Relaxed structures: InAs0.5Sb0.5/In0.75Ga0.25Sb on In0.75Al0.25Sb(001)

Each layer is strained to the substrate's lattice, and an alloy is one quasirandom cell.

Bulk InAs0.5Sb0.5, strained in its (001) plane (InAs0.5Sb0.5), relaxed in r2SCAN+rVV10:
{"group": "C2", "cell": {"a": 12.872, "b": 12.872, "c": 12.297, "beta": 90.0}, "sites": [["As", "4c", 0.1205, 0.1252, 0.6302], ["As", "4c", 0.1219, 0.1248, 0.1201], ["As", "4c", 0.125, 0.8789, 0.8791], ["As", "4c", 0.1255, 0.371, 0.8807], ["In", "2a", 0, 0.2487, 0], ["In", "2a", 0, 0.7622, 0], ["In", "2b", 0, 0.2385, 0.5], ["In", "2b", 0, 0.75, 0.5], ["In", "4c", 0.0048, 0.0059, 0.7591], ["In", "4c", 0.0065, 0.4933, 0.7593], ["In", "4c", 0.2381, 0.25, 0.7509], ["In", "4c", 0.2432, 0.006, 0.5091], ["In", "4c", 0.2442, 0.9948, 0.0073], ["In", "4c", 0.2494, 0.2502, 0.2327], ["Sb", "4c", 0.1251, 0.3717, 0.3709], ["Sb", "4c", 0.1255, 0.8783, 0.3704], ["Sb", "4c", 0.1278, 0.6252, 0.1209], ["Sb", "4c", 0.1292, 0.6248, 0.6295]]}

Bulk In0.75Ga0.25Sb, strained in its (001) plane (4 Ga, 12 In and 16 Sb atoms), relaxed in r2SCAN+rVV10:
32
Lattice="9.1019 0 0 0 9.1019 0 0 0 12.8163" pbc="T T T"
In 4.568 0.02 0.78
In 9.084 0.024 0.764
Ga 4.571 4.531 0.781
In 9.088 4.531 0.768
Sb 2.382 4.536 2.316
Sb 6.726 4.55 2.344
Sb 2.283 0.008 2.401
Sb 6.819 -0.001 2.431
In 2.338 2.295 4.024
In 6.767 2.297 4.032
In 2.339 6.803 4.03
In 6.772 6.804 4.037
Sb 0.003 2.286 5.576
Sb 9.097 6.815 5.605
Sb 4.552 2.275 5.772
Sb 4.568 6.826 5.797
In 9.081 0.017 7.236
Ga 4.568 4.534 7.242
In 9.08 4.534 7.232
Ga 4.567 0.017 7.251
Sb 2.365 4.55 8.729
Sb 2.375 0.001 8.759
Sb 6.721 0.092 8.84
Sb 6.732 4.462 8.812
In 2.321 2.293 10.392
Ga 6.763 2.295 10.386
In 2.334 6.809 10.389
In 6.773 6.812 10.387
Sb 9.001 2.279 11.874
Sb 4.637 2.367 12.016
Sb 0.003 6.828 11.959
Sb 4.555 6.733 12.102

A superlattice of the two layers (14 As, 5 Ga, 43 In and 34 Sb atoms), relaxed in r2SCAN:
96
Lattice="9.1019 0 0 0 9.1019 0 0 0 37.6805" pbc="T T T"
In 9.098 0.019 0.839
In 9.016 4.527 0.82
In 4.647 4.56 0.861
In 4.552 9.093 0.914
As 2.249 0.017 2.33
As 6.851 0.007 2.323
Sb 2.262 4.544 2.388
As 6.849 4.539 2.362
In 6.843 2.257 3.81
In 6.906 6.838 3.762
In 2.267 2.163 3.914
In 2.18 6.95 3.866
As 4.587 2.227 5.295
As 9.072 2.242 5.309
As 9.062 6.864 5.327
Sb 4.576 6.854 5.364
In 9.093 4.545 6.709
In 9.007 0.012 6.81
In 4.557 4.415 6.813
In 4.664 0.117 6.918
Sb 2.251 0.036 8.409
As 6.869 0.047 8.399
Sb 2.239 4.506 8.414
Sb 6.86 4.521 8.421
In 6.836 6.952 9.895
In 6.932 2.165 10.01
In 2.276 6.828 10.01
In 2.153 2.263 10.125
Sb 4.581 2.24 11.599
As 9.054 2.219 11.618
Sb 4.596 6.871 11.605
Sb 9.066 6.865 11.612
In 8.983 4.438 13.078
In 9.091 0.098 13.241
In 4.689 4.55 13.191
In 4.556 0.012 13.318
Sb 2.245 4.529 14.622
As 2.254 0.047 14.724
As 6.844 0.036 14.738
As 6.877 4.519 14.699
In 6.928 6.818 16.104
In 6.823 2.29 16.215
In 2.163 6.9 16.151
In 2.286 2.232 16.261
As 9.096 2.265 17.662
As 4.563 2.368 17.706
Sb 4.557 6.74 17.66
As 9.086 6.842 17.665
In 9.085 0.008 19.116
In 4.57 0.09 19.127
In 0.007 4.546 19.088
Ga 4.548 4.465 19.105
Sb 6.726 4.531 20.649
Sb 2.381 4.541 20.668
Sb 6.819 0.011 20.777
Sb 2.286 9.1 20.751
In 6.762 6.79 22.35
In 2.324 2.29 22.366
In 6.782 2.306 22.378
In 2.348 6.802 22.383
Sb 0.003 2.288 23.94
Sb 9.086 6.812 23.938
Sb 4.551 2.277 24.107
Sb 4.578 6.822 24.143
Ga 4.569 0.018 25.594
In 9.078 0.008 25.586
Ga 4.568 4.531 25.59
In 9.079 4.542 25.587
Sb 2.369 4.551 27.082
Sb 2.377 9.099 27.11
Sb 6.717 0.089 27.195
Sb 6.728 4.465 27.169
In 2.324 2.293 28.747
Ga 6.757 2.295 28.742
In 2.34 6.807 28.749
In 6.766 6.813 28.753
Sb 9.001 2.281 30.221
Sb 0.005 6.825 30.314
Sb 4.635 2.365 30.39
Sb 4.551 6.731 30.481
In 9.092 0.028 31.925
In 9.082 4.527 31.939
In 4.557 0.018 31.981
Ga 4.575 4.528 31.986
Sb 2.362 4.526 33.503
Sb 6.743 4.55 33.548
Sb 2.262 0.017 33.6
Sb 6.838 9.097 33.596
In 2.306 2.302 35.241
In 6.797 2.275 35.218
In 2.287 6.795 35.21
In 6.819 6.822 35.231
Sb 9.09 2.28 36.836
Sb 4.565 2.264 36.921
Sb 0 6.816 36.872
Sb 4.554 6.839 36.894
